Relaxed structures: Sb2Te3 on In2Se3-tet

In the stack, the two sheets are strained by up to about 3% to share a cell.

The stack (In14Sb14Se21Te21), relaxed in r2SCAN+rVV10:
70
Lattice="10.9784 0 0 -5.4892 9.5076 0 0 0 31.6634" pbc="T T F"
Se 0 -0.001 7.065
Se 7.057 1.357 7.075
Se 3.136 2.717 7.075
Se -0.786 4.073 7.076
Se 6.275 5.433 7.074
Se 2.353 6.791 7.076
Se -1.568 8.152 7.074
In 2.348 0.452 8.337
In 9.413 1.807 8.336
In 5.49 3.169 8.334
In 1.567 4.527 8.337
In -2.351 5.888 8.337
In 4.707 7.247 8.336
In 0.784 8.601 8.337
Se 4.704 0.904 9.985
Se 0.79 2.258 9.978
Se 7.84 3.62 9.983
Se 3.923 4.983 9.98
Se -0.002 6.338 9.974
Se -3.926 7.695 9.981
Se 3.139 9.062 9.981
In 4.711 0.91 12.503
In 0.793 2.249 12.494
In 7.828 3.617 12.501
In 3.93 4.977 12.497
In -0.006 6.341 12.49
In -3.932 7.697 12.499
In 3.143 9.072 12.498
Se -0.775 4.061 13.642
Se 2.348 6.806 13.641
Se 0.004 0 13.695
Se 7.055 1.357 13.694
Se 3.144 2.723 13.677
Se 6.274 5.434 13.689
Se -1.583 8.143 13.664
Te 8.943 0.621 17.174
Te 1.857 1.968 17.184
Te 5.794 3.338 17.17
Te -1.272 4.722 17.213
Te 2.671 6.032 17.213
Te 6.586 7.423 17.172
Te -0.45 8.778 17.192
Sb 0.309 0.17 18.919
Sb 4.236 1.531 18.932
Sb 8.145 2.883 18.937
Sb 5.02 5.599 18.933
Sb -2.048 6.964 18.941
Sb 1.878 8.327 18.942
Sb 1.097 4.241 18.955
Te 6.581 1.074 20.961
Te -0.48 2.431 20.976
Te 3.448 3.793 20.966
Te 7.374 5.15 20.971
Te 0.311 6.509 20.969
Te 4.234 7.861 20.984
Te -2.828 9.232 20.983
Sb 8.94 0.62 23.012
Sb 1.876 1.979 23.009
Sb 5.799 3.341 23.02
Sb -1.256 4.696 23.011
Sb 2.664 6.06 23.01
Sb 6.582 7.417 23.007
Sb -0.479 8.77 23.014
Te 0.308 0.171 24.756
Te 4.231 1.529 24.756
Te 8.15 2.888 24.756
Te 1.092 4.245 24.756
Te 5.015 5.599 24.755
Te -2.038 6.964 24.756
Te 1.88 8.317 24.756
